Relaxed structures from a DFT study of interstitial H near the interface of SiO2 on Si(111)

They can include metastable forms and reference structures, such as a clean host or a free molecule. Learned potentials proposed many of the starting structures, and made any amorphous part.

A periodic cell (H7O85Si182, charge +1), relaxed in HSE06:
274
Lattice="11.5491 0 0 0 13.3358 0 -0.2515 0.7446 30.4363" pbc="T T T"
Si 9.506 3.632 0.561
Si 7.593 0.223 0.668
Si 0.018 6.898 0.73
Si 3.747 6.928 0.73
Si 1.852 10.265 0.726
Si 5.602 10.341 0.68
Si 9.595 10.266 0.673
Si 11.439 0.255 0.845
Si 3.798 0.406 0.812
Si 1.971 3.473 0.755
Si 5.666 3.609 0.836
Si 7.612 6.856 0.855
Si 7.588 9.175 1.339
Si 7.631 2.471 1.425
Si 11.451 2.533 1.4
Si 1.888 5.732 1.5
Si 9.604 5.809 1.497
Si 3.758 9.148 1.516
Si 11.49 9.134 1.494
Si 1.883 12.502 1.46
Si 5.673 12.516 1.529
Si 9.499 12.462 1.525
Si 5.652 5.826 1.59
Si 3.818 2.511 1.783
Si 7.62 9.16 3.747
Si 7.64 2.474 3.808
Si 11.468 2.481 3.803
Si 9.583 5.799 3.849
Si 11.474 9.137 3.845
Si 1.851 12.495 3.836
Si 1.869 5.775 3.86
Si 5.681 5.823 3.919
Si 3.775 9.148 3.863
Si 5.692 12.498 3.879
Si 9.543 12.477 3.876
Si 3.791 2.491 4.067
Si 9.552 1.374 4.622
Si 7.636 4.701 4.61
Si 11.487 4.687 4.643
Si 1.849 8.016 4.617
Si 9.531 8.039 4.598
Si 5.714 8.061 4.632
Si 3.764 11.374 4.644
Si 7.613 11.354 4.621
Si 11.479 11.365 4.622
Si 1.822 1.364 4.666
Si 5.74 1.365 4.692
Si 3.775 4.725 4.74
Si 1.83 1.359 7.023
Si 5.728 1.361 7.031
Si 9.556 1.371 6.984
Si 7.639 4.707 6.968
Si 11.486 4.694 6.995
Si 1.855 8.026 6.97
Si 9.544 8.038 6.97
Si 5.715 8.055 6.989
Si 3.77 11.374 7.003
Si 7.631 11.358 6.981
Si 11.475 11.369 6.979
Si 3.781 4.715 7.063
Si 7.644 0.239 7.779
Si 11.456 0.243 7.796
Si 3.777 0.262 7.791
Si 1.849 3.587 7.796
Si 5.726 3.595 7.773
Si 9.552 3.594 7.76
Si 3.784 6.945 7.781
Si 7.626 6.927 7.775
Si 11.476 6.927 7.754
Si 1.839 10.246 7.759
Si 5.702 10.269 7.782
Si 9.555 10.255 7.773
Si 1.855 3.59 10.14
Si 5.736 3.594 10.114
Si 9.556 3.599 10.108
Si -0.058 6.93 10.116
Si 3.787 6.933 10.126
Si 7.628 6.931 10.14
Si 1.834 10.24 10.111
Si 5.708 10.268 10.137
Si 9.56 10.262 10.138
Si 7.638 13.575 10.129
Si 3.78 0.262 10.156
Si 11.455 13.578 10.152
Si -0.086 2.48 10.89
Si 3.804 2.511 10.892
Si 7.651 2.463 10.89
Si 1.866 5.815 10.912
Si 5.697 5.805 10.914
Si 9.567 5.826 10.887
Si -0.084 9.136 10.947
Si 3.77 9.155 10.884
Si 7.637 9.16 10.92
Si 1.841 12.456 10.889
Si 5.71 12.483 10.937
Si 9.532 12.472 10.966
Si -0.077 2.483 13.231
Si 3.823 2.539 13.237
Si 7.668 2.459 13.237
Si 9.587 5.83 13.233
Si 3.767 9.152 13.222
Si 1.835 12.44 13.232
Si 1.882 5.814 13.272
Si 5.693 5.794 13.271
Si -0.095 9.128 13.324
Si 7.644 9.165 13.28
Si 5.71 12.486 13.301
Si 9.509 12.482 13.338
Si 1.891 1.368 13.838
Si 7.668 4.693 13.933
Si 5.699 8.042 13.946
Si 5.721 1.401 14.023
Si -0.05 4.7 14.02
Si 3.772 11.356 14.027
Si 9.577 1.383 14.114
Si 1.87 8.032 14.052
Si 9.515 8.01 14.133
Si -0.115 11.367 14.069
Si 3.773 4.726 14.179
Si 7.592 11.352 14.185
Si 1.937 1.347 16.12
Si 7.698 4.658 16.246
Si 5.696 8.042 16.26
Si 5.721 1.413 16.366
Si -0.015 4.714 16.365
Si 1.885 8.036 16.404
Si 3.741 11.343 16.372
Si 11.379 11.364 16.426
Si 9.611 1.407 16.504
Si 9.479 7.947 16.527
Si 3.777 4.736 16.621
Si 7.548 11.332 16.603
Si 3.803 13.584 17.025
Si 1.821 3.455 17.141
Si 1.769 10.273 17.095
Si 0.077 13.625 17.06
Si 5.803 3.644 17.153
Si 9.622 3.678 17.23
Si 7.451 6.789 17.152
Si -0.037 6.927 17.165
Si 7.615 13.643 17.167
Si 3.857 7.052 17.302
Si 5.56 10.153 17.271
Si 9.49 10.168 17.303
H 3.75 13.619 18.504
O 0.556 0.466 18.638
O 1.533 3.004 18.72
O 6.917 6.468 18.704
O 1.655 10.303 18.727
O 7.44 0.527 18.792
O 6.136 3.881 18.761
O 9.737 3.91 18.868
O 4.145 7.441 18.904
O 5.256 9.845 18.884
O 9.543 9.966 18.95
Si 1.211 1.643 19.536
Si 0.178 6.818 19.493
Si 6.568 5.175 19.644
Si 4.55 8.723 19.848
H 1.22 5.835 19.867
O 10.269 6.269 20.041
O 0.618 8.277 20.106
Si 1.628 9.553 20.147
O 7.983 11.686 20.111
Si 9.529 4.823 20.199
Si 8.041 13.292 20.158
O 2.559 1.116 20.255
O 9.554 13.799 20.344
Si 8.907 10.39 20.371
O 7.938 4.909 20.454
O 3.156 9.189 20.519
O 0.148 1.911 20.717
O 5.325 5.375 20.678
O 7.996 9.248 21.05
O 5.544 8.487 21.131
O 1.13 10.633 21.231
Si 10.66 0.896 21.425
O 10.064 10.723 21.426
O 7.218 13.83 21.404
O 4.781 1.409 21.548
O 10.136 4.155 21.521
Si 3.184 1.483 21.685
O -0.132 12.9 21.927
Si 6.724 9.152 22.041
Si -0.107 11.29 22.006
O 2.73 2.973 22.137
Si 5.205 5.509 22.283
Si 6.043 0.886 22.391
O 10.048 1.774 22.65
O 1.41 6.809 22.576
O 6.312 10.61 22.614
O 6.657 6.077 22.687
O 3.961 6.441 22.774
O 2.663 13.789 22.834
Si 10.445 3.342 22.86
H 0.608 7.19 22.932
O 5.131 4.104 23.082
O 0.434 3.451 23.25
O 5.591 12.976 23.282
O 6.604 1.999 23.403
O 7.131 8.394 23.437
Si 1.998 3.402 23.519
O 0.008 10.859 23.549
Si 2.565 6.345 23.609
Si 6.041 11.564 23.877
Si 7.046 6.888 24.007
O 9.697 3.995 24.123
O 2.46 4.814 24.085
Si 6 3.275 24.153
Si 2.282 0.717 24.386
O 8.437 6.316 24.644
O 2.347 2.302 24.656
O 0.755 13.621 24.656
O 7.229 4.051 24.829
O 4.819 11.062 24.799
O 7.329 11.752 24.863
H 9.846 13.116 24.859
O 2.363 7.157 25.009
Si 0.718 10.582 24.954
O 2.296 10.878 24.957
Si 8.654 4.749 25.059
O 5.82 6.632 25.058
O 0.567 9.028 25.302
O 5.033 2.863 25.38
O 3.296 13.252 25.35
Si 3.545 11.669 25.577
Si 11.113 13.059 25.577
O 0.005 11.563 26.033
Si 1.461 7.941 26.089
Si 7.516 11.966 26.454
O 9.12 4.622 26.612
Si 5.733 6.303 26.64
Si 5.094 3.28 26.934
O 8.929 11.313 26.918
O 7.479 13.529 26.864
O 10.973 13.969 26.923
O 0.331 7.141 26.958
O 5.786 4.741 27.051
O 7.018 7.094 27.179
O 2.45 8.596 27.194
O 3.76 11.463 27.172
O 4.353 6.827 27.258
O 6.358 11.219 27.26
O 3.626 3.3 27.591
O 5.936 2.175 27.751
O 8.52 2.368 27.798
O 10.634 9.394 27.818
O 10.925 3.143 27.923
Si 9.39 3.707 27.909
Si 7.292 1.353 27.968
Si -0.016 1.672 27.98
O 1.56 1.75 28.05
Si 3.737 8.088 28.029
Si 5.002 10.842 28.008
O 9.456 7.076 28.071
Si 10.9 7.798 28.072
O 4.854 9.242 28.072
Si 9.322 10.3 28.113
Si 7.969 7.657 28.316
O 8.093 9.272 28.349
Si 2.726 2.653 28.743
H 10.535 13.374 29.208
O 9.162 4.432 29.335
O 10.997 0.865 29.435
O 7.337 0.75 29.464
O -0.01 7.606 29.535
O 3.357 7.662 29.528
O 9.533 11.203 29.454
O 5.073 11.389 29.517
O 3.549 1.593 29.65
O 2.023 3.842 29.598
O 7.291 7.213 29.694
H 1.606 10.999 29.669
H 5.257 4.356 29.792

A periodic cell (H7O85Si182, charge -1), relaxed in HSE06:
274
Lattice="11.5491 0 0 0 13.3358 0 -0.2515 0.7446 30.4363" pbc="T T T"
Si 1.686 3.624 0.381
Si 9.522 3.602 0.564
Si 7.594 0.232 0.668
Si 11.42 0.303 0.721
Si 9.537 10.254 0.698
Si 5.575 10.356 0.725
Si 3.769 0.412 0.765
Si 5.597 3.6 0.814
Si 0.039 6.939 0.788
Si 3.71 6.936 0.788
Si 1.815 10.297 0.762
Si 7.6 6.861 0.888
Si 7.591 2.501 1.388
Si 7.549 9.175 1.395
Si 1.839 12.544 1.449
Si 11.442 2.533 1.453
Si 9.608 5.806 1.473
Si 3.72 9.166 1.537
Si 11.45 9.166 1.527
Si 9.518 12.481 1.477
Si 5.651 12.552 1.518
Si 3.614 2.601 1.581
Si 1.865 5.719 1.564
Si 5.632 5.817 1.59
Si 7.621 2.488 3.775
Si 11.458 2.501 3.817
Si 9.578 5.808 3.832
Si 7.593 9.171 3.785
Si 1.831 12.521 3.819
Si 9.529 12.493 3.834
Si 3.751 2.511 3.899
Si 1.867 5.814 3.895
Si 5.664 5.828 3.918
Si 3.753 9.171 3.882
Si 11.455 9.165 3.87
Si 5.677 12.521 3.867
Si 1.822 1.391 4.646
Si 5.692 1.406 4.632
Si 9.534 1.388 4.604
Si 7.627 4.711 4.596
Si 1.829 8.043 4.645
Si 9.516 8.046 4.602
Si 5.687 8.065 4.642
Si 3.745 11.404 4.637
Si 7.602 11.382 4.614
Si 11.46 11.397 4.62
Si 3.761 4.708 4.715
Si 11.481 4.706 4.652
Si 1.826 1.375 7.003
Si 5.702 1.383 6.985
Si 9.533 1.38 6.966
Si 3.771 4.712 7.041
Si 7.628 4.716 6.956
Si 11.471 4.711 6.997
Si 9.53 8.047 6.972
Si 1.84 8.051 6.989
Si 5.696 8.062 6.995
Si 3.757 11.394 6.997
Si 7.616 11.376 6.972
Si 11.459 11.389 6.975
Si 3.767 0.281 7.785
Si 7.616 0.26 7.761
Si 11.444 0.265 7.781
Si 1.837 3.598 7.789
Si 5.714 3.604 7.765
Si 9.538 3.602 7.755
Si 3.767 6.944 7.775
Si 7.611 6.934 7.774
Si 11.463 6.941 7.764
Si 1.826 10.27 7.765
Si 5.688 10.283 7.776
Si 9.54 10.27 7.766
Si 7.619 0.252 10.114
Si 11.445 0.256 10.139
Si 1.846 3.599 10.133
Si 5.727 3.601 10.108
Si 9.544 3.605 10.101
Si -0.07 6.94 10.121
Si 3.775 6.936 10.12
Si 7.617 6.937 10.139
Si 1.824 10.256 10.114
Si 5.697 10.278 10.131
Si 9.548 10.271 10.131
Si 3.772 0.274 10.151
Si 3.795 2.521 10.893
Si 7.639 2.47 10.89
Si 11.454 2.49 10.887
Si 1.856 5.821 10.914
Si 5.685 5.811 10.915
Si 9.556 5.83 10.889
Si 11.455 9.147 10.947
Si 3.76 9.161 10.88
Si 7.625 9.168 10.918
Si 1.831 12.471 10.888
Si 5.7 12.492 10.937
Si 9.518 12.485 10.954
Si -0.083 2.489 13.227
Si 3.815 2.545 13.239
Si 7.66 2.463 13.235
Si 9.579 5.83 13.234
Si 3.76 9.156 13.219
Si 1.827 12.449 13.232
Si 1.875 5.817 13.274
Si 5.683 5.797 13.273
Si -0.102 9.134 13.322
Si 7.636 9.168 13.278
Si 5.705 12.491 13.303
Si 9.499 12.488 13.328
Si 1.883 1.375 13.845
Si 7.658 4.696 13.938
Si 5.714 1.407 14.029
Si -0.055 4.703 14.028
Si 5.692 8.046 13.951
Si 3.764 11.361 14.025
Si 9.572 1.388 14.11
Si 1.864 8.035 14.052
Si 9.508 8.011 14.128
Si 11.425 11.374 14.067
Si 3.764 4.729 14.189
Si 7.588 11.355 14.189
Si 1.931 1.346 16.127
Si 7.688 4.659 16.251
Si 5.692 8.043 16.266
Si 5.717 1.416 16.372
Si -0.015 4.71 16.376
Si 1.883 8.036 16.404
Si 3.739 11.344 16.37
Si 11.372 11.362 16.424
Si 9.611 1.41 16.497
Si 9.476 7.939 16.518
Si 3.769 4.736 16.635
Si 7.553 11.329 16.61
Si 3.8 13.583 17.031
Si 1.765 10.274 17.092
Si 0.071 13.621 17.064
Si 1.815 3.445 17.166
Si 5.797 3.647 17.17
Si 9.615 3.68 17.23
Si 7.448 6.789 17.16
Si -0.037 6.927 17.172
Si 7.617 13.644 17.161
Si 3.854 7.056 17.315
Si 5.558 10.157 17.275
Si 9.494 10.15 17.308
H 3.745 13.617 18.51
O 0.544 13.787 18.645
O 1.533 2.979 18.743
O 6.918 6.473 18.714
O 1.648 10.302 18.723
O 7.456 0.537 18.786
O 6.128 3.892 18.778
O 9.725 3.913 18.868
O 4.143 7.453 18.917
O 5.249 9.856 18.889
O 9.567 9.9 18.952
Si 0.173 6.827 19.502
Si 1.203 1.615 19.558
Si 6.566 5.184 19.662
H 1.214 5.846 19.882
Si 4.545 8.738 19.86
O 10.262 6.273 20.039
O 8.023 11.656 20.019
O 0.614 8.285 20.117
Si 1.619 9.566 20.15
Si 8.043 13.258 20.14
Si 9.529 4.823 20.204
O 2.542 1.071 20.28
Si 8.921 10.362 20.36
O 9.536 13.794 20.378
O 7.939 4.915 20.466
O 3.147 9.204 20.522
O 0.137 1.882 20.734
O 5.331 5.395 20.7
O 5.535 8.515 21.145
O 7.985 9.254 21.059
O 1.12 10.659 21.217
O 10.062 10.711 21.425
O 7.163 13.694 21.378
Si 10.642 0.888 21.463
O 10.153 4.146 21.507
O 4.762 1.349 21.564
Si 3.167 1.434 21.717
Si -0.115 11.277 22.033
O -0.166 12.888 21.976
O 2.735 2.937 22.143
Si 6.716 9.18 22.062
Si 5.209 5.521 22.311
Si 6.054 0.866 22.387
O 1.405 6.832 22.636
O 6.31 10.649 22.612
O 10.031 1.789 22.667
O 6.649 6.11 22.714
O 3.957 6.444 22.794
Si 10.448 3.355 22.868
O 2.63 13.756 22.866
H 0.642 7.259 23.026
O 5.145 4.111 23.094
O 6.701 2.053 23.249
O 0.442 3.437 23.233
O 5.625 13.022 23.373
Si 2.001 3.374 23.526
O 7.119 8.423 23.455
Si 2.569 6.332 23.648
O 0.023 10.79 23.55
Si 6.051 11.575 23.91
Si 7.04 6.916 24.044
Si 6.063 3.25 24.105
O 9.713 4.054 24.104
O 2.471 4.789 24.071
Si 2.257 0.69 24.431
O 2.342 2.281 24.661
O 8.436 6.341 24.658
O 0.74 13.591 24.712
O 7.256 4.06 24.803
O 4.818 11.052 24.8
O 7.343 11.716 24.881
H 9.861 13.033 24.855
Si 0.729 10.545 24.973
O 2.305 10.859 24.957
Si 8.672 4.772 25.079
O 5.822 6.684 25.1
O 2.384 7.106 25.063
O 5.127 2.686 25.286
O 0.608 8.983 25.309
O 3.298 13.229 25.369
Si 3.546 11.648 25.599
Si 11.09 13.022 25.645
O 0.01 11.511 26.043
Si 1.486 7.911 26.142
Si 7.541 11.959 26.475
O 9.15 4.627 26.612
Si 5.721 6.22 26.659
Si 5.081 3.129 26.844
O 7.53 13.522 26.849
O 5.648 4.639 26.919
O 8.941 11.286 26.917
O 0.361 7.124 27.02
O 10.878 13.905 26.965
O 7.091 6.802 27.242
O 2.495 8.578 27.213
O 3.766 11.427 27.186
O 4.397 6.803 27.335
O 6.358 11.251 27.282
O 3.606 3.034 27.431
O 5.97 2.122 27.716
O 8.531 2.382 27.765
O 10.978 3.093 27.792
O 10.615 9.353 27.78
O 1.549 1.548 27.898
Si 9.471 3.674 27.893
Si 7.344 1.339 27.966
Si 5.016 10.832 28.034
Si -0.048 1.578 28.053
Si 10.928 7.789 28.136
Si 3.771 8.078 28.078
O 4.894 9.229 28.071
O 8.047 9.158 28.107
Si 9.276 10.216 28.078
O 9.508 7.018 28.189
Si 7.988 7.558 28.315
Si 2.728 2.394 28.618
O 9.225 4.373 29.331
O 7.347 0.752 29.463
O 11.054 1.058 29.51
O 3.564 1.353 29.55
O 2.124 3.583 29.491
O 9.381 10.996 29.482
O 5.071 11.359 29.545
O 0.04 7.734 29.592
O 3.365 7.69 29.573
O 7.276 7.278 29.713
H 1.574 10.99 29.707
H 5.291 4.428 29.762
H 0.514 5.128 29.876

A periodic cell (H7O85Si182, net moment 1 μB), relaxed in HSE06:
274
Lattice="11.5491 0 0 0 13.3358 0 -0.2515 0.7446 30.4363" pbc="T T T"
Si 1.407 3.774 0.23
Si 9.477 3.605 0.566
Si 7.581 0.215 0.66
Si 11.409 0.273 0.698
Si 3.745 6.934 0.742
Si 1.822 10.281 0.743
Si 9.558 10.256 0.685
Si 5.578 10.351 0.701
Si 3.746 0.391 0.785
Si 5.62 3.619 0.82
Si 0.038 6.928 0.766
Si 7.611 6.864 0.865
Si 7.584 2.47 1.413
Si 11.401 2.498 1.438
Si 7.563 9.178 1.371
Si 1.909 5.712 1.52
Si 9.611 5.802 1.474
Si 3.729 9.158 1.522
Si 11.465 9.154 1.528
Si 1.822 12.525 1.452
Si 5.648 12.54 1.532
Si 9.511 12.471 1.486
Si 5.651 5.828 1.592
Si 3.786 2.514 1.732
Si 7.628 2.474 3.795
Si 11.472 2.495 3.811
Si 9.579 5.801 3.832
Si 7.605 9.161 3.768
Si 1.836 12.501 3.823
Si 9.535 12.48 3.839
Si 1.87 5.765 3.869
Si 5.674 5.822 3.921
Si 11.464 9.147 3.868
Si 3.763 9.151 3.869
Si 5.682 12.499 3.878
Si 3.776 2.489 4.02
Si 9.549 1.374 4.606
Si 7.634 4.7 4.602
Si 1.841 8.012 4.619
Si 9.522 8.037 4.602
Si 5.7 8.059 4.64
Si 3.748 11.381 4.64
Si 7.611 11.364 4.617
Si 11.466 11.379 4.624
Si 1.818 1.366 4.663
Si 5.729 1.369 4.679
Si 3.775 4.711 4.737
Si 11.478 4.692 4.651
Si 1.827 1.359 7.019
Si 5.718 1.362 7.023
Si 9.547 1.369 6.97
Si 7.635 4.705 6.962
Si 11.48 4.698 6.998
Si 1.849 8.024 6.971
Si 9.536 8.035 6.972
Si 5.705 8.052 6.994
Si 3.761 11.375 6.999
Si 7.623 11.36 6.976
Si 11.466 11.373 6.978
Si 3.778 4.707 7.061
Si 7.637 0.24 7.774
Si 11.449 0.247 7.792
Si 3.771 0.261 7.792
Si 1.843 3.585 7.795
Si 5.723 3.592 7.773
Si 9.546 3.591 7.757
Si 3.776 6.938 7.782
Si 7.618 6.924 7.777
Si 11.469 6.928 7.761
Si 1.83 10.246 7.756
Si 5.694 10.27 7.779
Si 9.546 10.256 7.771
Si 1.85 3.588 10.139
Si 5.732 3.591 10.114
Si 9.55 3.596 10.105
Si -0.064 6.929 10.12
Si 3.78 6.928 10.127
Si 7.622 6.927 10.141
Si 1.828 10.238 10.109
Si 5.702 10.266 10.135
Si 9.554 10.259 10.136
Si 7.631 13.574 10.125
Si 11.449 13.578 10.148
Si 3.775 0.26 10.156
Si -0.091 2.478 10.891
Si 3.799 2.509 10.893
Si 7.646 2.459 10.892
Si 1.86 5.811 10.915
Si 5.691 5.801 10.917
Si 9.561 5.821 10.889
Si -0.09 9.134 10.949
Si 3.764 9.151 10.883
Si 7.63 9.157 10.92
Si 1.835 12.454 10.888
Si 5.705 12.48 10.938
Si 9.525 12.47 10.964
Si -0.081 2.479 13.231
Si 3.818 2.535 13.238
Si 7.664 2.454 13.238
Si 9.582 5.824 13.235
Si 3.761 9.148 13.221
Si 1.83 12.437 13.231
Si 1.877 5.809 13.275
Si 5.688 5.789 13.274
Si -0.1 9.125 13.325
Si 7.64 9.16 13.28
Si 5.707 12.481 13.303
Si 9.504 12.478 13.336
Si 1.886 1.364 13.841
Si 7.663 4.688 13.937
Si 5.694 8.037 13.949
Si 5.717 1.397 14.026
Si -0.054 4.695 14.026
Si 3.767 11.351 14.027
Si 9.574 1.379 14.115
Si 1.866 8.027 14.054
Si 9.511 8.004 14.133
Si 11.429 11.363 14.07
Si 3.767 4.721 14.185
Si 7.589 11.346 14.188
Si 1.933 1.34 16.123
Si 7.693 4.651 16.25
Si 5.692 8.036 16.263
Si 5.718 1.407 16.369
Si -0.018 4.706 16.373
Si 1.881 8.03 16.406
Si 3.738 11.337 16.372
Si 11.374 11.356 16.427
Si 9.61 1.402 16.503
Si 9.476 7.937 16.526
Si 3.771 4.729 16.628
Si 7.548 11.324 16.607
Si 3.801 13.577 17.028
Si 1.765 10.267 17.096
Si 0.074 13.617 17.063
Si 1.817 3.444 17.153
Si 5.799 3.639 17.161
Si 9.617 3.672 17.235
Si 7.446 6.783 17.157
Si -0.04 6.92 17.171
Si 7.615 13.637 17.165
Si 3.853 7.047 17.308
Si 5.556 10.148 17.274
Si 9.489 10.155 17.307
H 3.747 13.613 18.506
O 0.552 13.788 18.641
O 1.532 2.986 18.73
O 6.912 6.464 18.708
O 1.651 10.296 18.727
O 7.446 0.523 18.789
O 6.13 3.879 18.768
O 9.73 3.904 18.872
O 4.14 7.44 18.909
O 5.248 9.843 18.886
O 9.55 9.938 18.952
Si 1.208 1.624 19.547
Si 0.174 6.814 19.501
Si 6.562 5.173 19.653
H 1.218 5.833 19.876
Si 4.545 8.722 19.854
O 10.265 6.262 20.044
O 0.612 8.275 20.11
O 7.994 11.669 20.08
Si 9.525 4.815 20.207
Si 1.621 9.552 20.15
Si 8.042 13.274 20.153
O 2.553 1.09 20.265
Si 8.91 10.374 20.37
O 9.55 13.788 20.355
O 7.934 4.906 20.457
O 3.149 9.187 20.521
O 0.143 1.891 20.724
O 5.321 5.377 20.685
O 7.989 9.243 21.049
O 5.539 8.489 21.134
O 1.122 10.637 21.226
Si 10.652 0.884 21.442
O 10.061 10.71 21.429
O 7.199 13.784 21.393
O 10.133 4.144 21.523
O 4.774 1.382 21.551
Si 3.178 1.457 21.7
O -0.147 12.887 21.947
Si 6.719 9.156 22.048
Si -0.113 11.276 22.023
O 2.728 2.952 22.137
Si 5.201 5.509 22.294
Si 6.045 0.874 22.39
O 1.404 6.82 22.605
O 6.305 10.616 22.61
O 10.037 1.771 22.656
O 6.648 6.087 22.691
O 3.954 6.437 22.782
O 2.655 13.768 22.847
Si 10.441 3.337 22.87
H 0.617 7.215 22.979
O 5.132 4.101 23.084
O 0.434 3.438 23.239
O 5.602 12.983 23.311
O 6.637 2.014 23.35
O 7.128 8.398 23.44
Si 1.995 3.382 23.522
Si 2.562 6.334 23.628
O 0.012 10.817 23.553
Si 6.042 11.56 23.889
Si 7.047 6.891 24.016
Si 6.018 3.262 24.137
O 9.701 4.003 24.126
O 2.459 4.797 24.076
Si 2.271 0.697 24.406
O 8.443 6.318 24.635
O 2.345 2.286 24.655
O 0.753 13.591 24.671
O 7.234 4.056 24.812
O 4.816 11.051 24.799
O 7.332 11.728 24.865
H 9.859 13.088 24.876
O 2.369 7.126 25.036
Si 0.719 10.569 24.97
O 2.298 10.869 24.958
Si 8.658 4.753 25.07
O 5.827 6.646 25.072
O 5.059 2.797 25.347
O 0.588 9.009 25.312
O 3.303 13.239 25.358
Si 3.544 11.656 25.587
Si 11.111 13.057 25.628
O 0.008 11.544 26.043
Si 1.477 7.929 26.116
Si 7.527 11.962 26.457
O 9.113 4.634 26.619
Si 5.749 6.259 26.646
O 7.494 13.524 26.844
Si 5.095 3.217 26.905
O 8.932 11.303 26.913
O 10.959 13.969 26.94
O 5.752 4.691 27.005
O 0.359 7.138 27.006
O 7.085 6.946 27.193
O 2.488 8.587 27.195
O 3.761 11.441 27.179
O 4.396 6.817 27.29
O 6.357 11.236 27.268
O 3.634 3.219 27.559
O 5.945 2.136 27.733
O 8.516 2.372 27.766
O 10.943 3.141 27.849
O 10.62 9.379 27.772
Si 9.42 3.687 27.899
Si 7.316 1.339 27.96
O 1.557 1.728 27.972
Si 3.768 8.083 28.043
Si 5.011 10.84 28.02
Si -0.042 1.635 28.061
Si 10.925 7.812 28.112
O 4.883 9.238 28.08
Si 9.297 10.26 28.088
O 9.503 7.046 28.172
O 8.066 9.211 28.214
Si 7.991 7.604 28.317
Si 2.742 2.536 28.702
O 9.152 4.381 29.34
O 7.327 0.746 29.459
O 11.058 1.042 29.493
O 3.369 7.664 29.539
O 9.447 11.063 29.477
O 5.071 11.379 29.531
O 3.561 1.456 29.598
O 0.037 7.742 29.575
O 2.187 3.707 29.669
H 0.256 5.18 29.681
O 7.275 7.243 29.7
H 1.573 10.984 29.689
H 5.249 4.382 29.774
